Relaxed surfaces of Ag5Ba2LaS6 (C2/m)

Miller indices refer to the conventional cell with roughly a = 14.0 Å, b = 4.3 Å, c = 11.2 Å, beta = 94.0°. A slab's termination, or an adsorbate's site, needn't be the most stable one. Unless it was free, the lattice is the bulk crystal's, which may come from another functional.

A (31-1) slab (20 Ag, 8 Ba, 4 La and 24 S atoms), relaxed in r2SCAN+rVV10:
56
Lattice="9.4241 0 0 -3.4794 11.4442 0 0 0 27.262" pbc="T T F"
S 4.203 10.141 7.972
S 6.717 3.047 8.795
Ag -0.259 2.9 8.931
Ag 9.274 0.114 9.011
Ba 3.7 3.515 8.985
S 0.966 5.105 8.95
S -0.978 8.456 9.04
La 7.645 5.806 9.089
Ag 6.492 0.555 9.186
Ba 2.178 8.152 9.157
S 4.821 6.365 9.252
Ag 5.844 8.763 9.447
Ag -0.959 10.804 9.493
S 1.548 1.495 10.094
S 1.439 10.784 10.944
Ag 6.631 3.432 11.355
S 7.636 5.781 11.914
Ag 0.112 0.269 11.973
Ba 0.962 4.048 12.027
Ag 6.549 0.706 12.076
S 4.108 3.629 12.063
La 4.806 6.458 12.095
S 5.543 9.223 12.115
S 1.982 7.086 12.249
Ag 3.606 1.141 12.286
Ba -0.729 8.812 12.269
Ag 3.031 9.402 12.674
S 8.136 2.113 13.203
S -1.382 11.441 14.059
Ag 3.723 4.152 14.588
Ag 6.627 0.97 14.976
Ba 7.483 4.743 14.993
S 4.772 6.469 15.013
S 1.211 4.331 15.147
Ag 3.684 1.404 15.186
La 1.948 7.096 15.167
Ba 5.792 9.506 15.235
S 2.646 9.925 15.199
Ag 0.697 1.841 15.289
S -0.882 7.773 15.348
Ag 0.123 10.122 15.907
S 5.315 2.77 16.318
S 8.685 0.616 17.168
Ag 7.713 2.75 17.769
Ag 0.91 4.792 17.815
S 1.933 7.189 18.01
Ag 3.741 1.555 18.076
Ba 4.576 5.403 18.105
S 7.732 5.098 18.222
La -0.891 7.748 18.173
Ag 0.959 1.996 18.251
S 5.787 8.449 18.312
Ba 3.054 10.04 18.277
Ag -2.411 10.654 18.331
S 0.037 10.507 18.467
S 2.551 3.413 19.29

A (10-1) slab (15 Ag, 6 Ba, 3 La and 18 S atoms), relaxed in r2SCAN+rVV10:
42
Lattice="4.2476 0 0 0 17.1756 0 0 0 29.6406" pbc="T T F"
Ag 0 2.024 8.198
S 0 4.522 8.773
S 2.124 0.869 8.854
Ag 0 13.251 9.17
S 2.124 14.151 9.708
Ba 0 7.237 10.214
La 2.124 3.379 10.264
Ag 2.124 11.788 10.32
Ba 0 16.587 10.625
S 2.124 9.466 10.712
S 2.124 5.813 11.916
Ag 0 10.56 11.91
S 0 2.228 12.021
Ag 2.124 13.786 12.382
Ag 0 4.651 12.78
S 2.124 16.246 13.125
Ag 2.124 7.992 13.208
S 0 12.685 13.353
S 0 8.977 14.242
Ba 2.124 2.041 14.424
Ag 0 6.613 14.82
La 0 15.201 14.82
Ba 2.124 11.184 15.217
S 0 4.248 15.398
S 0 0.54 16.288
Ag 2.124 5.234 16.433
S 2.124 14.155 16.516
Ag 0 8.575 16.861
Ag 2.124 16.615 17.259
S 0 10.998 17.62
Ag 0 2.665 17.731
S 2.124 7.412 17.724
S 2.124 3.759 18.929
Ba 0 13.814 19.016
Ag 2.124 1.437 19.321
Ba 0 5.988 19.426
La 2.124 9.847 19.376
S 2.124 16.25 19.933
Ag 0 17.151 20.47
S 2.124 12.357 20.787
S 0 8.704 20.868
Ag 0 11.202 21.442

A (20-1) slab (20 Ag, 8 Ba, 4 La and 24 S atoms), relaxed in r2SCAN+rVV10 with the first 22 atoms held:
56
Lattice="8.4952 0 0 2.1238 12.72 0 0 0 27.9754" pbc="T T F"
Ag 2.124 10 12.032
Ag 6.371 10 12.032
Ba 4.248 1.048 12.71
Ba 8.495 1.048 12.71
Ag 4.248 6.856 12.702
Ag 8.495 6.856 12.702
S 4.248 11.375 12.65
S 8.495 11.375 12.65
S 4.248 4.28 12.888
S 8.495 4.28 12.888
Ag 4.248 9.379 13.988
Ag 8.495 9.379 13.988
S 2.124 1.759 15.087
S 6.371 1.759 15.087
Ba 2.124 4.991 15.266
Ba 6.371 4.991 15.266
S 4.248 7.384 15.325
S 8.495 7.384 15.325
Ag 4.248 11.903 15.273
Ag 8.495 11.903 15.273
Ag 2.124 8.758 15.943
Ag 6.371 8.758 15.943
S 8.497 5.158 9.037
S 1.99 10.499 9.02
S 6.513 10.505 8.994
S 4.248 5.259 9.055
Ag 4.328 2.769 9.25
Ag 8.41 2.683 9.293
Ba 8.492 8.288 9.327
Ba 4.254 8.51 9.429
Ag 2.888 12.609 9.48
Ag 5.656 12.631 9.462
Ag 8.505 12.006 9.733
S 2.142 1.773 10.258
S 6.346 1.77 10.377
La 6.368 4.741 10.883
La 2.13 4.764 10.858
S 2.121 7.533 11.466
S 6.376 7.538 11.471
S 2.127 11.226 16.509
S 6.367 11.22 16.504
La 4.251 1.298 17.092
La 8.49 1.274 17.117
S 4.273 4.269 17.598
S 8.477 4.266 17.718
Ag 4.238 6.753 18.243
Ag 1.359 6.149 18.495
Ag 7.087 6.127 18.514
Ba 8.488 10.249 18.546
Ba 4.251 10.471 18.649
Ag 6.291 3.27 18.725
Ag 2.209 3.355 18.683
S 6.371 0.78 18.921
S 2.122 0.881 18.939
S 2.258 8.26 18.955
S 6.23 8.254 18.981

A (001) slab (10 Ag, 4 Ba, 2 La and 12 S atoms), relaxed in r2SCAN+rVV10 with the first 10 atoms held:
28
Lattice="7.2615 0 0 2.4846 8.1238 0 0 0 25.2266" pbc="T T F"
Ag 1.326 4.036 11.837
Ag 2.568 8.098 11.837
S 6.561 2.435 11.868
S 7.804 6.497 11.868
Ba 3.711 1.086 12.239
Ba 4.954 5.148 12.239
S 2.666 3.626 14.006
S 3.908 7.688 14.006
La 7.488 2.152 14.582
La 8.731 6.213 14.582
S 5.636 0.847 7.498
S 6.842 4.378 7.525
Ag 7.691 6.616 7.714
Ag 0.12 0.111 8.91
Ag 3.647 0.676 8.856
Ag 1.438 3.978 8.937
Ag 5.266 5.618 8.856
Ag 5.94 2.715 9.309
S 4.489 7.522 10.187
S 3.331 3.414 10.264
S 5.064 0.675 15.43
S 6.304 4.732 15.428
Ba 3.917 3.245 16.737
Ba 5.162 7.304 16.74
Ag 6.703 0.166 17.241
Ag 7.949 4.237 17.238
S 1.274 1.83 17.444
S 2.521 5.893 17.473
